Relaxed structures: Sc2Ni2Se7

In Sc2Ni2Se7, a fraction x of the Ni atoms was replaced by Pt. Every composition used one cell of 22 atoms with 4 of these sites, and the atoms and the lattice relaxed.

Sc4Ni3PtSe14 (R-3m), relaxed in PBEsol (Quantum ESPRESSO):
{"group": "R-3m", "cell": {"a": 8.619, "c": 20.816}, "sites": [["Ni", "9e", 0, 0.5, 0], ["Pt", "3b", 0, 0, 0.5], ["Sc", "3a", 0, 0, 0], ["Sc", "9d", 0, 0.5, 0.5], ["Se", "6c", 0, 0, 0.1255], ["Se", "18h", 0.0368, 0.5184, 0.1122], ["Se", "18h", 0.0472, 0.5236, 0.3604]]}

Sc2NiPtSe7 (Imma), relaxed in PBEsol (Quantum ESPRESSO):
{"group": "Imma", "cell": {"a": 8.559, "b": 8.728, "c": 12.215}, "sites": [["Ni", "4b", 0, 0, 0.5], ["Pt", "4c", 0.25, 0.25, 0.25], ["Sc", "4a", 0, 0, 0], ["Sc", "4d", 0.25, 0.25, 0.75], ["Se", "4e", 0, 0.25, 0.1503], ["Se", "4e", 0, 0.25, 0.5846], ["Se", "4e", 0, 0.25, 0.8758], ["Se", "16j", 0.2107, 0.0267, 0.3755]]}

Sc4NiPt3Se14 (R-3m), relaxed in PBEsol (Quantum ESPRESSO):
{"group": "R-3m", "cell": {"a": 8.657, "c": 21.544}, "sites": [["Ni", "3a", 0, 0, 0], ["Pt", "9d", 0, 0.5, 0.5], ["Sc", "3b", 0, 0, 0.5], ["Sc", "9e", 0, 0.5, 0], ["Se", "6c", 0, 0, 0.3753], ["Se", "18h", 0.0404, 0.5202, 0.8678], ["Se", "18h", 0.0514, 0.5257, 0.6154]]}

Sc2Pt2Se7 (Fd-3m), relaxed in PBEsol (Quantum ESPRESSO):
{"group": "Fd-3m", "origin": 2, "cell": {"a": 12.394}, "sites": [["Pt", "16c", 0, 0, 0], ["Sc", "16d", 0, 0, 0.5], ["Se", "8b", 0.125, 0.125, 0.625], ["Se", "48f", 0.0952, 0.375, 0.375]]}
